Relaxed structures: amorphous SiO2/HfO2 with an oxide layer of 50% Ac and 50% Ga

Each slab has the added oxide between SiO2 below and HfO2 above. Learned potentials melted, quenched and relaxed it. DFT then relaxed only its middle, for up to 12 steps.

A slab (Ac4Ga4Hf24O108Si24), relaxed in r2SCAN:
164
Lattice="10.5 0 0 0 10.5 0 0 0 29" pbc="T T F"
O 4.412 6.795 5.167
O 7.144 5.593 5.268
O 6.762 8.245 5.306
O 9.366 8.758 5.315
O 7.743 0.365 5.501
O 1.712 7.989 5.497
O 9.973 4.476 5.749
O 1.966 5.513 5.703
Si 6.051 6.814 5.682
Si 2.872 6.86 5.887
Si 7.913 9.271 5.896
O 7.751 3.126 6.046
Si 8.308 4.665 6.072
Si 0.274 8.526 6.135
O 5.55 1.588 6.176
Si 7.18 1.645 6.376
Si 0.908 4.649 6.609
O 0.64 10.018 6.626
O 3.124 0.401 6.727
O 1.903 3.441 7.132
Si 4.538 0.977 7.294
O 5.881 6.712 7.294
O 10.245 7.582 7.335
O 8.402 5.485 7.469
O 3.268 7.054 7.465
O 7.734 9.245 7.544
Si 1.796 0.036 7.597
O 4.245 4.676 7.669
O 7.498 1.3 7.954
O 0.429 5.288 8.041
Si 3.195 3.532 8.144
Si 4.544 6.226 8.052
Si 9.655 6.299 8.12
O 5.365 10.351 8.145
O 4.045 2.17 8.252
O 1.057 1.199 8.492
Si 6.973 10.341 8.503
O 2.264 9.379 8.643
O 2.791 4.027 9.637
O 4.808 6.55 9.601
O 9.177 6.674 9.636
Si 0.749 1.123 10.082
O 7.185 10.017 10.05
Si 2.29 9.295 10.239
O 9.831 1.802 10.46
O 0.903 10.117 10.655
O 2.169 7.777 10.79
O 3.58 9.989 10.847
O 1.901 1.96 10.866
Si 2.119 3.554 11.011
Si 5.339 6.187 11.074
Si 8.542 6.862 11.105
O 0.778 4.444 11.22
O 5.346 4.623 11.332
O 6.939 6.581 11.259
O 8.564 8.4 11.628
Si 7.624 9.724 11.571
Si 9.326 1.754 12.01
O 4.3 6.912 12.143
O 8.52 0.377 12.18
O 9.463 6.032 12.224
Si 2.74 7.468 12.29
O 2.982 3.62 12.392
O 8.385 2.937 12.518
Si 0.444 5.321 12.551
O 6.322 9.744 12.588
O 1.667 6.353 12.844
Ac 3.637 0.411 12.924
O 0.129 1.585 12.941
O 5.402 2.153 12.912
Ga 4.854 3.898 12.871
O 2.585 8.693 13.318
Ga 7.043 2.53 13.678
O 0.62 4.244 13.782
Si 6.542 9.957 14.24
Ga 2.398 3.652 14.303
O 6.639 4.254 14.281
Si 0.469 1.48 14.524
O 2.087 1.801 14.527
O 4.096 4.344 14.518
O 7.062 0.969 14.702
O 7.725 9.017 14.71
Ac 7.877 6.609 14.753
O 10.201 6.222 14.942
O 5.097 9.58 14.881
O 0.167 10.498 15.065
O 10.057 2.464 15.447
Ac 0.948 8.214 15.448
Ga 5.471 4.614 15.741
Hf 10.452 4.502 15.863
O 5.684 6.482 15.951
O 2.011 4.094 16.075
O 2.971 7.467 16.066
O 8.558 4.671 16.502
Hf 4.629 8.207 16.505
Ac 8.685 0.247 16.606
O 8.882 7.942 16.738
O 5.923 3.543 17.174
O 0.641 5.337 17.691
O 6.32 9.206 17.695
O 3.785 9.862 17.658
O 0.932 9.664 17.785
O 0.991 2.283 18.014
Hf 2.29 3.951 18.044
O 3.537 2.292 18.089
Hf 7.639 4.015 18.132
O 8.622 2.179 18.306
Hf 7.784 7.922 18.343
Hf 2.354 0.599 18.383
O 6.974 5.983 18.379
O 4.409 7.537 18.554
O 8.748 9.754 18.86
O 3.817 4.751 19.01
Hf 5.046 9.469 19.339
Hf 4.983 2.28 19.538
Hf 10.192 2.519 19.504
O 9.181 4.338 19.544
Hf 0.059 5.885 19.53
Hf 5.29 6.004 19.48
Hf 0 9.171 19.497
O 9.276 7.376 19.57
O 6.197 0.745 19.774
O 3.666 0.535 19.922
O 6.266 3.926 19.924
O 1.219 4.054 19.946
O 0.87 0.601 19.972
O 1.249 7.544 19.984
O 6.352 7.83 20.071
O 5.168 2.368 21.639
O 10.422 2.367 21.615
O 5.167 5.867 21.637
O 10.421 5.865 21.614
O 5.167 9.367 21.638
O 10.42 9.366 21.615
O 2.45 2.36 21.824
O 7.695 2.369 21.822
O 2.449 5.862 21.821
O 7.694 5.867 21.823
O 2.45 9.362 21.824
O 7.692 9.368 21.825
Hf 1.335 0.611 22.102
Hf 6.58 0.618 22.12
Hf 1.335 4.111 22.1
Hf 6.58 4.117 22.12
Hf 1.335 7.612 22.1
Hf 6.58 7.616 22.12
Hf 3.915 2.361 23.222
Hf 9.172 2.366 23.202
Hf 3.914 5.861 23.219
Hf 9.172 5.865 23.202
Hf 3.915 9.361 23.221
Hf 9.171 9.366 23.202
O 2.767 0.611 23.642
O 5.21 0.615 23.594
O 8.024 0.619 23.637
O 10.463 0.616 23.57
O 2.767 4.111 23.637
O 5.21 4.115 23.596
O 8.025 4.118 23.638
O 10.465 4.113 23.57
O 2.767 7.611 23.638
O 5.21 7.613 23.595
O 8.025 7.616 23.637
O 10.464 7.616 23.569

A slab (Ac4Ga4Hf24O108Si24), relaxed in r2SCAN:
164
Lattice="10.5 0 0 0 10.5 0 0 0 29" pbc="T T F"
O 4.008 6.889 5.201
O 0.987 2.714 5.339
O 1.86 5.415 5.328
O 1.375 8.033 5.385
O 0.278 0.039 5.532
O 5.607 4.732 5.572
O 6.736 7.254 5.586
O 9.162 8.438 5.739
Si 2.464 6.873 5.798
O 5.872 1.86 5.922
Si 5.41 6.345 5.896
Si 0.933 4.253 5.961
Si 0.179 8.973 6.038
O 9.908 4.815 6.066
Si 1.073 1.298 6.191
O 6.916 9.828 6.185
O 2.594 0.757 6.412
Si 6.163 3.413 6.389
O 7.766 3.491 6.407
Si 7.649 8.38 6.377
Si 6.219 0.589 6.919
Si 8.824 4.387 7.207
O 2.664 7.051 7.418
O 1.383 4.031 7.49
O 5.21 6.527 7.494
O 4.829 0.07 7.615
O 0.377 8.959 7.637
O 0.527 1.597 7.721
Si 3.307 0.58 7.867
O 5.564 3.476 7.89
O 8.032 5.595 7.887
O 7.292 1.156 8.031
O 7.77 8.082 7.987
Si 3.836 6.4 8.345
O 9.531 3.603 8.447
O 3.392 2.081 8.49
Si 0.557 3.048 8.469
O 3.46 4.846 8.468
Si 4.21 3.451 8.753
O 2.446 10.055 8.829
Si 8.011 6.809 8.914
Si 0.964 9.479 9.064
Si 6.957 1.264 9.72
O 0.113 0.132 9.849
O 3.862 7.08 9.783
O 1.34 2.878 9.89
O 9.328 6.951 9.886
O 1.21 8.206 9.937
O 6.897 2.783 10.136
O 7.125 6.425 10.226
O 5.593 0.488 10.298
O 4.009 3.416 10.422
O 8.174 0.5 10.504
O 0.748 5.12 10.896
Si 9.677 0.768 11.002
Si 2.627 2.633 11.028
Ga 0.826 6.952 11.075
O 3.136 1.082 11.184
Si 10.171 3.994 11.194
O 9.794 2.445 11.285
Si 8.524 6.548 11.354
Si 3.77 7.44 11.385
O 4.154 9.03 11.443
Si 4.477 0.135 11.457
O 8.855 4.886 11.557
Ac 6.132 4.43 11.661
O 4.557 6.267 12.149
O 2.302 7.232 12.158
O 9.847 7.384 12.186
O 10.053 0.087 12.402
O 2.051 3.274 12.368
O 7.419 6.832 12.539
O 4.955 0.45 12.987
Ga 9.865 9.01 13.187
O 4.534 3.528 13.714
O 7.026 4.299 13.848
Ac 2.811 5.281 13.899
Si 7.125 7.616 13.896
O 5.617 8.077 14.008
O 8.199 8.889 14.02
Ga 5 9.692 14.355
Si 5.7 4.209 14.698
O 3.146 9.703 14.746
O 0.196 8.871 14.859
O 4.972 5.572 15.186
O 7.63 6.847 15.226
Ac 3.71 1.725 15.305
Ga 1.998 8.562 15.478
O 5.673 0.056 15.812
O 1.928 3.454 15.834
O 1.704 6.764 15.79
O 5.781 3.147 15.933
Hf 8.963 8.21 15.988
O 9.309 6.588 17.127
Ac 6.135 6.639 17.244
O 7.587 8.915 17.221
O 2.132 8.797 17.415
O 2.23 1.29 17.504
Hf 1.052 3.083 17.513
Hf 0.824 6.903 17.649
O 10.165 8.818 17.629
O 4.736 1.528 17.718
O 10.197 1.48 17.678
O 4.887 8.688 17.744
O 4.602 4.811 17.75
Hf 6.106 10.372 17.825
Hf 5.965 3.236 17.914
O 7.298 1.709 18.027
O 0.394 4.928 17.973
O 7.473 4.507 18.14
Hf 0.969 10.345 18.163
O 2.396 6.7 18.932
O 2.363 3.33 19.072
Hf 9.056 5.257 19.091
Hf 8.844 1.445 19.236
Hf 3.587 8.504 19.195
Hf 8.701 8.526 19.23
Hf 3.491 1.495 19.271
Hf 3.527 5.066 19.327
O 7.683 6.87 19.298
O 7.601 10.194 19.406
O 2.343 10.248 19.591
O 9.706 3.296 19.663
O 4.754 6.803 19.732
O 10.247 6.962 19.662
O 10.142 10.34 19.725
O 4.871 10.354 19.669
O 4.899 3.22 19.75
O 8.951 5.068 21.35
O 3.697 1.563 21.364
O 8.947 1.566 21.353
O 3.697 5.062 21.364
O 3.693 8.57 21.365
O 8.947 8.577 21.35
O 0.979 1.567 21.556
O 6.225 1.564 21.558
O 0.979 5.065 21.552
O 6.225 5.067 21.55
O 0.976 8.569 21.557
O 6.223 8.567 21.551
Hf 5.112 3.315 21.844
Hf 10.364 3.315 21.835
Hf 5.111 6.816 21.845
Hf 10.366 6.816 21.833
Hf 5.108 10.316 21.847
Hf 10.363 10.319 21.838
Hf 7.702 1.565 22.941
Hf 2.448 5.062 22.948
Hf 7.701 5.067 22.935
Hf 7.7 8.568 22.936
Hf 2.449 1.564 22.95
Hf 2.447 8.566 22.951
O 3.745 3.312 23.32
O 8.995 3.318 23.306
O 3.746 6.815 23.32
O 8.998 6.819 23.303
O 3.744 10.315 23.326
O 8.996 10.319 23.313
O 1.3 3.316 23.371
O 6.556 3.32 23.366
O 1.303 6.813 23.366
O 6.557 6.818 23.364
O 1.301 10.317 23.371
O 6.555 10.314 23.369

A slab (Ac4Ga4Hf24O108Si24), relaxed in r2SCAN:
164
Lattice="10.5 0 0 0 10.5 0 0 0 29" pbc="T T F"
O 7.545 0.778 5.056
O 10.329 0.141 5.172
O 1.851 8.677 5.284
O 4.796 1.503 5.399
O 2.276 0.732 5.55
O 2.401 5.958 5.501
O 6.737 3.185 5.568
Si 8.825 0.057 5.784
Si 6.364 1.635 5.813
O 4.416 7.71 5.785
O 8.548 8.969 5.779
Si 2.773 7.508 5.937
Si 1.202 10.078 5.877
O 6.147 5.694 5.979
O 2.776 3.269 6.06
Si 3.366 1.736 6.167
O 0.393 4.509 6.516
Si 2.027 4.667 6.469
Si 6.69 4.343 6.68
O 9.346 6.672 6.72
Si 5.548 6.995 6.741
Si 8.456 7.984 7.045
O 8.212 4.478 7.223
O 8.913 0.657 7.316
Si 9.656 5.201 7.331
O 6.854 7.806 7.253
O 6.475 1.238 7.395
O 2.497 7.604 7.536
O 0.888 9.844 7.468
O 3.584 1.217 7.682
O 5.593 3.934 7.822
O 2.55 5.073 7.957
O 4.798 6.534 8.101
O 9.142 8.653 8.349
Si 7.773 1.135 8.378
Si 3.217 6.475 8.447
Si 0.05 9.358 8.77
O 10.115 5.268 8.879
O 8.16 2.568 9.029
Si 3.864 1.171 9.228
Si 5.262 3.67 9.408
O 5.169 2.069 9.604
O 7.554 0.178 9.661
O 10.334 0.105 9.821
O 2.511 1.907 9.811
O 4.199 10.24 9.832
O 0.948 8.565 9.873
O 3.136 6.711 10.017
O 3.866 4.095 10.192
O 6.51 4.194 10.316
Si 10.288 4.969 10.447
Si 7.818 3.204 10.475
O 1.219 4.23 10.601
Si 2.497 3.277 10.665
O 9.086 4.03 10.998
Si 0.756 9.869 11.013
Si 7.388 0.402 11.283
O 10.184 6.312 11.341
O 7.343 2.059 11.521
Si 4.442 9.979 11.45
O 2.34 10.066 11.487
Si 3.544 6.986 11.563
O 6.056 10.136 11.678
O 4.288 8.397 11.751
O 0.607 0.87 12.037
O 2.568 2.689 12.207
O 4.43 5.884 12.302
O 2.05 6.942 12.28
O 0.129 8.86 12.256
O 8.516 10.413 12.308
Si 0.458 7.262 12.389
O 4.02 0.72 12.487
Si 2.332 0.968 12.486
Ac 4.804 3.839 13.315
Hf 9.932 0.309 13.624
O 0.248 6.82 13.959
O 1.935 0.804 14.088
O 9.88 2.187 14.327
O 3.445 7.649 14.321
Ga 2.091 6.403 14.443
O 2.641 4.704 14.501
O 6.189 5.523 14.83
Hf 5.315 7.394 15.013
O 10.473 9.584 15.117
O 7.875 0.448 15.194
O 4.204 2.622 15.299
O 5.118 9.447 15.297
Ga 8.601 2.093 15.632
Ac 1.723 2.81 15.625
Ac 2.582 9.506 15.623
O 7.13 3.148 15.886
O 7.222 8.031 15.94
O 1.666 6.942 16.294
Ac 9.691 7.703 16.285
Hf 6.694 9.934 16.368
Ga 6.76 4.929 16.46
Ga 5.435 2.541 16.578
O 4.468 6.738 16.581
O 9.819 2.03 17.009
O 2.683 0.904 17.232
O 5.679 0.949 17.407
O 8.177 5.524 17.48
O 5.402 4.149 17.584
Hf 2.915 6.072 17.641
O 1.912 4.295 17.771
O 0.835 9.45 17.856
O 8.419 9.962 17.904
O 4.755 9.134 18.139
Hf 10.26 0.595 18.252
Hf 3.967 0.532 18.615
O 4.482 6.256 19.14
O 1.984 7.056 19.06
O 0.81 1.87 19.321
O 4.28 2.314 19.308
O 9.582 7.492 19.264
Hf 8.338 5.785 19.417
O 6.981 7.381 19.502
Hf 1.208 3.733 19.621
Hf 4.854 4.177 19.6
Hf 5.081 8.075 19.715
Hf 1.161 8.633 19.675
Hf 8.192 9.023 19.683
O 2.924 9.768 20.039
O 10.02 4.76 20.052
O 9.991 10.03 20.129
O 2.943 4.555 20.237
O 6.703 4.756 20.157
O 6.417 9.815 20.191
O 1.269 3.438 21.815
O 4.77 3.438 21.812
O 8.272 3.439 21.81
O 1.262 8.689 21.807
O 4.771 8.688 21.807
O 8.281 8.69 21.807
O 1.269 0.716 22.002
O 4.77 0.713 22.003
O 8.272 0.716 21.999
O 1.267 5.964 22.003
O 4.769 5.962 22.004
O 8.27 5.965 21.999
Hf 3.017 4.848 22.297
Hf 6.52 4.849 22.294
Hf 10.018 4.847 22.295
Hf 3.017 10.102 22.291
Hf 6.523 10.101 22.289
Hf 10.02 10.097 22.293
Hf 1.269 2.182 23.397
Hf 4.77 2.185 23.394
Hf 8.272 2.183 23.393
Hf 1.266 7.436 23.392
Hf 4.769 7.435 23.391
Hf 8.271 7.435 23.39
O 3.019 1.036 23.818
O 6.521 1.036 23.817
O 10.02 1.032 23.82
O 3.02 3.478 23.77
O 6.521 3.477 23.765
O 10.015 3.475 23.769
O 3.018 6.289 23.819
O 6.52 6.287 23.818
O 10.017 6.284 23.82
O 3.016 8.728 23.759
O 6.522 8.728 23.759
O 10.02 8.727 23.77

A slab (Ac4Ga4Hf24O108Si24), relaxed in r2SCAN:
164
Lattice="10.5 0 0 0 10.5 0 0 0 29" pbc="T T F"
O 3.939 5.173 5.194
O 6.318 6.711 5.171
O 8.316 8.392 5.349
O 1.421 1.264 5.425
O 9.181 1.003 5.491
O 1.202 4.577 5.489
O 3.978 0.631 5.625
O 0.269 9.429 5.625
O 8.992 4.563 5.687
O 10.44 6.802 5.697
O 5.67 9.144 5.657
O 6.534 1.057 5.849
Si 5.37 5.598 5.862
Si 6.825 8.054 5.932
Si 0.126 0.5 6.008
O 6.305 4.277 6.019
Si 2.709 4.539 6.081
Si 9.786 8.22 6.056
Si 10.389 5.257 6.17
Si 5.329 0.082 6.3
Si 2.78 1.459 6.294
O 3.137 3.019 6.378
Si 7.97 1.132 6.572
Si 7.769 4.099 6.677
O 8.038 2.604 7.207
O 4.993 6.322 7.263
O 2.613 5.385 7.465
O 0.086 0.824 7.62
O 7.034 8.044 7.561
O 9.595 8.329 7.671
O 8.042 10.459 7.684
O 2.591 0.856 7.795
O 10.423 5.112 7.804
O 5.168 0.045 7.923
O 7.86 4.992 8.027
Si 8.206 8.943 8.25
Si 3.793 6.082 8.306
Si 1.27 0.757 8.722
O 3.124 7.524 8.748
Si 9.235 4.966 8.896
O 1.403 9.69 9.248
Si 4.851 0.475 9.486
O 4.288 5.223 9.547
Si 2.636 8.732 9.692
O 4.013 1.9 9.811
O 9.863 3.769 9.833
O 8.306 8.87 9.835
O 0.864 1.626 9.998
O 8.904 6.129 9.964
O 3.863 9.739 9.993
O 6.129 6.887 10.107
O 6.065 0.328 10.471
Si 0.518 3.048 10.702
O 2.043 3.699 10.754
Si 7.496 6.31 10.752
Si 5.218 5.461 10.915
Si 3.499 2.833 11.041
O 6.798 4.928 11.249
O 2.308 8.073 11.155
Si 8.835 8.657 11.352
O 10.325 8.109 11.54
O 4.475 4.005 11.572
O 7.894 7.409 11.918
Ac 5.592 8.924 11.908
O 4.583 6.492 12.025
O 10.49 2.982 12.242
O 8.471 9.962 12.152
Si 1.2 8.547 12.253
O 3.114 2.005 12.381
O 1.118 10.116 12.605
Ac 2.73 5.397 12.978
O 3.799 9.689 13.304
Hf 2.557 0.537 13.58
O 1.51 7.686 13.606
Si 10.361 3.088 13.886
O 6.598 9.414 14.177
Ac 8.675 0.311 14.252
O 0.596 4.475 14.349
O 0.707 1.732 14.403
O 8.927 2.833 14.54
O 4.146 4.903 14.684
O 10.253 9.455 15.36
Hf 1.292 8.325 15.581
O 2.298 0.061 15.691
Si 6.128 9.03 15.656
Ga 4.662 6.16 15.785
O 6.083 7.372 15.87
O 0.323 6.688 16.135
O 3.137 7.2 16.069
Ga 1.096 1.468 16.235
Ga 0.911 4.898 16.173
O 4.879 9.9 16.157
O 1.833 3.221 16.369
O 7.457 9.45 16.577
Ac 8.396 6.85 17.194
O 9.963 1.452 17.476
O 10.008 4.658 17.479
O 4.588 5.381 17.595
Hf 3.523 10.253 17.553
O 4.488 1.719 17.654
O 1.877 8.73 17.675
O 2.035 5.176 17.841
O 2.079 1.333 17.931
Hf 8.678 3.224 17.979
Hf 3.042 3.251 18.027
O 9.548 8.752 18.012
Hf 8.366 10.391 18.128
O 7.347 1.743 18.184
O 7.294 4.595 18.175
Hf 3.108 6.99 18.151
O 4.435 8.538 18.265
O 6.754 7.054 19.107
Hf 5.595 1.461 19.295
Hf 0.534 5.168 19.348
Hf 5.719 5.309 19.281
O 6.778 10.088 19.31
Hf 0.651 1.401 19.418
Hf 0.515 8.603 19.353
O 1.661 3.284 19.513
Ga 5.765 8.55 19.526
O 1.631 6.912 19.577
O 4.255 0.069 19.705
O 9.519 3.286 19.737
O 4.618 3.38 19.661
O 9.637 6.642 19.68
O 9.52 0.035 19.809
O 1.55 10.233 19.811
O 4.248 6.613 19.863
O 0.239 1.569 21.431
O 5.49 1.57 21.433
O 0.24 5.079 21.429
O 5.49 5.075 21.433
O 0.241 8.577 21.43
O 5.49 8.576 21.433
O 2.962 1.58 21.627
O 8.212 1.581 21.627
O 2.963 5.079 21.628
O 8.211 5.079 21.625
O 2.962 8.578 21.626
O 8.214 8.578 21.626
Hf 4.077 3.33 21.919
Hf 9.325 3.331 21.916
Hf 4.077 6.83 21.916
Hf 9.328 6.829 21.914
Hf 4.078 10.329 21.916
Hf 9.328 10.329 21.914
Hf 1.492 1.576 23.015
Hf 6.742 1.577 23.017
Hf 1.491 5.078 23.015
Hf 6.742 5.078 23.017
Hf 1.492 8.578 23.015
Hf 6.744 8.577 23.017
O 0.199 3.33 23.385
O 2.64 3.328 23.443
O 5.449 3.328 23.391
O 7.89 3.33 23.443
O 0.198 6.83 23.387
O 2.64 6.828 23.441
O 5.449 6.832 23.389
O 7.891 6.827 23.441
O 0.198 10.329 23.387
O 2.639 10.328 23.44
O 5.45 10.329 23.389
O 7.89 10.328 23.439

A slab (Ac4Ga4Hf24O108Si24), relaxed in r2SCAN:
164
Lattice="10.5 0 0 0 10.5 0 0 0 29" pbc="T T F"
O 1.486 5.811 5.086
O 2.027 2.975 5.342
O 1.448 0.438 5.38
O 0.643 8.482 5.442
O 9.312 0.175 5.761
O 3.98 1.221 5.757
O 10.128 4.132 5.839
Si 1.259 4.335 5.799
O 6.756 0.891 5.923
Si 1.515 7.2 5.995
O 5.111 9.277 6.004
Si 0.287 9.986 6.002
Si 2.407 1.551 6.076
O 3.102 7.544 6.209
Si 5.26 0.381 6.328
Si 8.188 0.898 6.735
Si 4.492 8.036 6.887
O 7.865 5.227 7.016
O 8.543 2.497 7.062
Si 9.067 4.085 7.094
O 5.612 6.841 7.082
O 1.867 4.511 7.302
O 0.76 6.857 7.401
O 0.387 9.993 7.625
O 2.063 1.444 7.706
O 5.217 0.581 7.929
Si 6.961 6.324 7.881
O 8.077 10.421 8.08
Si 0.943 5.465 8.222
O 10.018 4.666 8.345
O 7.754 7.709 8.314
O 4.125 8.691 8.344
Si 0.948 0.635 8.626
Si 7.742 9.154 9.036
Si 4.861 9.972 9.037
O 10.326 1.697 9.178
O 6.561 5.41 9.184
O 1.546 5.78 9.643
O 6.265 9.379 9.61
O 8.138 3.266 9.756
O 1.569 10.393 9.906
Si 9.373 2.332 10.347
Si 7.54 4.699 10.254
O 8.758 9.117 10.3
O 4.239 0.129 10.361
O 8.584 5.842 10.799
O 1.734 8.022 11.025
Si 1.855 6.426 11.083
O 8.688 1.094 11.152
O 4.57 3.477 11.317
Si 1.527 9.591 11.312
O 10.137 3.242 11.403
O 3.34 5.905 11.485
Si 9.037 10.066 11.583
O 6.958 4.478 11.818
O 1.987 3.66 11.857
Si 3.422 4.361 12.04
O 0.093 9.883 12.017
Si 4.293 10.313 11.964
O 0.797 5.828 12.16
O 5.198 9.038 12.344
O 2.71 10.067 12.315
Si 0.477 4.211 12.408
Si 8.12 5.632 12.38
Ga 5.685 2.777 12.504
O 4.794 1.093 12.866
O 8.188 9.701 12.919
O 9.322 4.876 13.14
O 7.471 6.898 13.106
Ga 6.723 8.575 13.207
O 3.803 4.45 13.628
O 6.897 2.493 13.774
O 0.771 3.723 14.013
O 0.566 1.099 14.494
O 0.106 7.832 14.866
Si 1.107 2.476 15.031
O 6.349 9.001 15.01
Si 6.903 3.243 15.225
O 7.507 4.718 15.279
Ac 9.491 10.062 15.27
O 3.434 8.863 15.381
Ac 4.578 0.749 15.479
Ac 9.952 5.353 15.484
O 2.703 2.52 15.573
Hf 3.762 4.605 15.576
O 5.293 3.216 15.656
O 4.908 6.187 15.77
Ga 4.979 8.001 15.781
Hf 1.69 7.896 15.975
O 2.067 5.794 16.105
O 7.662 2.198 16.216
O 0.484 2.964 16.454
O 1.034 9.685 16.615
Ac 6.909 5.968 17.435
O 0.386 7.151 17.58
O 5.49 8.253 17.589
O 9.032 4.798 17.65
O 8.586 0.289 17.764
O 3.281 0.779 17.787
O 3.408 4.24 17.77
O 8.3 8.014 17.768
O 5.978 0.779 17.869
Hf 2.044 2.587 17.858
Ga 7.209 2.27 18.036
O 2.794 7.877 18.028
O 6.233 3.827 18.176
Hf 7.015 9.502 18.323
Hf 1.789 5.867 18.407
Hf 1.841 9.835 18.419
O 0.838 1.169 18.725
O 0.966 3.992 18.795
Hf 9.599 7.631 19.329
O 5.42 6.074 19.369
Hf 4.359 7.775 19.437
Hf 9.58 0.583 19.456
Hf 4.571 0.821 19.539
O 8.562 2.472 19.536
Hf 4.699 4.098 19.504
Hf 9.586 4.439 19.453
O 0.252 9.329 19.517
O 3.125 2.511 19.791
O 0.329 6.098 19.822
O 5.601 9.475 19.785
O 8.287 6.04 19.907
O 3.03 6.056 19.949
O 5.666 2.368 20.026
O 8.254 9.482 19.963
O 3.103 9.598 19.977
O 4.19 0.753 21.59
O 9.436 0.762 21.578
O 4.194 4.255 21.587
O 9.438 4.26 21.581
O 4.194 7.747 21.593
O 9.441 7.756 21.582
O 1.663 0.748 21.774
O 6.909 0.763 21.781
O 1.663 4.247 21.776
O 6.911 4.264 21.786
O 1.667 7.746 21.781
O 6.912 7.759 21.785
Hf 2.779 2.499 22.067
Hf 8.025 2.512 22.066
Hf 2.781 5.996 22.071
Hf 8.027 6.011 22.07
Hf 2.779 9.499 22.072
Hf 8.024 9.511 22.065
Hf 0.189 0.75 23.162
Hf 5.441 0.757 23.175
Hf 0.191 4.248 23.165
Hf 5.44 4.258 23.177
Hf 0.192 7.748 23.166
Hf 5.442 7.755 23.18
O 4.146 2.507 23.544
O 9.397 2.507 23.538
O 9.395 6.006 23.544
O 9.394 9.511 23.536
O 1.339 2.496 23.588
O 6.589 2.509 23.597
O 1.336 5.995 23.589
O 4.144 5.999 23.552
O 6.589 6.011 23.603
O 1.334 9.498 23.589
O 4.143 9.505 23.551
O 6.586 9.509 23.594

A slab (Ac4Ga4Hf24O108Si24), relaxed in r2SCAN:
164
Lattice="10.5 0 0 0 10.5 0 0 0 29" pbc="T T F"
O 1.109 0.936 5.143
O 3.78 10.468 5.064
O 6.567 9.819 5.323
O 9.047 0.356 5.354
O 8.426 7.992 5.481
Si 2.573 0.771 5.824
Si 8.095 9.594 5.855
Si 10.237 1.318 5.978
O 10.096 2.97 5.988
O 6.473 6.124 5.98
Si 5.128 10.182 5.988
O 3.135 2.263 6.162
O 8.878 5.301 6.227
Si 7.968 6.648 6.337
O 5.051 3.951 6.508
O 5.435 1.147 6.67
O 4.681 8.892 6.874
Si 4.541 2.48 6.958
Si 9.962 4.317 6.95
Si 5.628 5.337 7.131
O 0.673 5.413 7.23
O 2.347 10.496 7.26
O 10.433 0.871 7.533
O 8.275 9.634 7.468
O 2.32 7.533 7.648
O 4.578 6.407 7.738
O 7.896 7.128 7.906
Si 3.906 7.888 7.887
Si 0.96 6.769 8.124
O 10.276 7.886 8.111
O 6.603 4.826 8.329
Si 1.273 0.52 8.364
O 9.624 3.639 8.397
Si 8.754 8.41 8.42
O 4.354 2.448 8.565
O 1.829 1.855 9.106
O 4.151 8.455 9.381
O 2.711 4.238 9.54
Si 3.165 2.662 9.644
O 0.981 9.997 9.565
O 1.072 6.278 9.668
Si 9.324 3.935 9.916
Si 6.868 5.396 9.859
O 8.586 8.749 9.954
O 8.511 5.289 10.079
Si 1.583 4.967 10.409
O 6.404 6.742 10.494
O 0.282 3.976 10.62
O 8.569 2.735 10.741
O 6.32 4.128 10.829
Si 3.846 8.14 10.945
O 2.224 8.235 11.075
Si 1.303 9.522 11.098
O 3.397 2.279 11.173
O 4.007 6.565 11.368
Si 8.83 8.879 11.547
Si 7.285 3.205 11.689
O 10.379 9.302 11.808
O 8.003 10.238 11.924
O 2.044 0.119 11.994
O 1.95 5.063 11.975
O 4.687 9.021 11.999
O 6.564 1.859 12.298
Ac 0.774 2.099 12.282
O 8.404 7.687 12.482
Si 3.253 5.811 12.614
O 7.956 4.039 12.945
Ac 6.242 6.997 12.942
Si 7.537 0.724 13.074
Ac 4.154 0.858 13.078
O 4.39 4.753 13.064
O 8.826 1.662 13.495
O 2.868 6.816 13.773
Si 8.836 3.249 14.097
O 10.42 3.541 14.121
O 6.617 0.024 14.19
O 2.138 1.984 14.2
Ga 4.509 4.413 14.854
O 4.986 2.673 15.123
O 5.967 5.46 15.145
O 8.122 3.286 15.501
O 2.803 4.486 15.547
O 7.064 7.865 15.595
O 4.249 0.095 15.799
O 8.807 0.096 15.77
Hf 1.404 2.996 15.769
Ac 1.647 6.619 15.818
O 1.711 9.706 15.849
Hf 7.017 9.729 16.19
O 3.817 8.059 16.325
Si 3.198 9.541 16.431
Ga 6.781 6.295 16.502
Ga 8.554 1.9 16.61
O 0.275 4.556 16.605
O 0.026 1.694 16.684
O 10.267 8.035 16.716
Hf 4.863 1.76 16.79
Hf 10.447 10.043 16.817
O 6.772 1.215 16.939
O 2.822 2.348 17.303
O 8.181 6.05 17.838
O 8.319 9.3 17.9
O 5.773 9.408 17.906
O 5.663 6.32 17.981
O 2.806 6.409 18.088
O 3.112 9.668 18.086
O 8.438 2.924 18.191
Ga 9.298 7.599 18.223
Hf 9.859 4.465 18.363
Hf 4.369 7.786 18.382
O 5.066 2.502 18.715
O 0.385 10.019 18.767
O 0.089 6.372 18.907
Hf 3.047 2.84 19.233
O 1.16 3.968 19.187
Hf 7.071 9.478 19.51
Hf 7.03 2.824 19.664
Hf 1.885 5.929 19.718
Hf 6.901 6.154 19.749
Hf 1.994 9.797 19.757
O 5.795 7.916 19.938
O 6.075 4.484 20.023
O 8.421 7.892 20.007
O 7.469 0.868 20.062
O 2.908 1.015 20.091
O 8.582 4.486 20.085
O 3.395 4.588 20.123
O 2.895 7.949 20.088
O 4.956 2.7 21.714
O 10.203 2.699 21.708
O 4.956 6.201 21.715
O 10.207 6.195 21.707
O 4.959 9.696 21.713
O 10.205 9.696 21.708
O 2.431 2.702 21.91
O 7.676 2.7 21.902
O 2.429 6.203 21.909
O 7.679 6.203 21.901
O 2.428 9.704 21.91
O 7.68 9.7 21.902
Hf 3.545 0.952 22.202
Hf 8.794 0.952 22.19
Hf 3.545 4.454 22.199
Hf 8.793 4.451 22.188
Hf 3.543 7.954 22.201
Hf 8.795 7.951 22.189
Hf 0.957 2.701 23.295
Hf 6.21 2.699 23.296
Hf 0.957 6.199 23.295
Hf 6.212 6.201 23.296
Hf 0.955 9.7 23.296
Hf 6.213 9.698 23.296
O 4.918 0.95 23.671
O 7.36 0.95 23.718
O 2.104 0.952 23.725
O 10.164 0.951 23.663
O 2.105 4.451 23.723
O 4.917 4.453 23.671
O 7.358 4.451 23.715
O 10.164 4.452 23.663
O 7.36 7.949 23.719
O 2.103 7.951 23.724
O 4.917 7.956 23.671
O 10.163 7.951 23.663
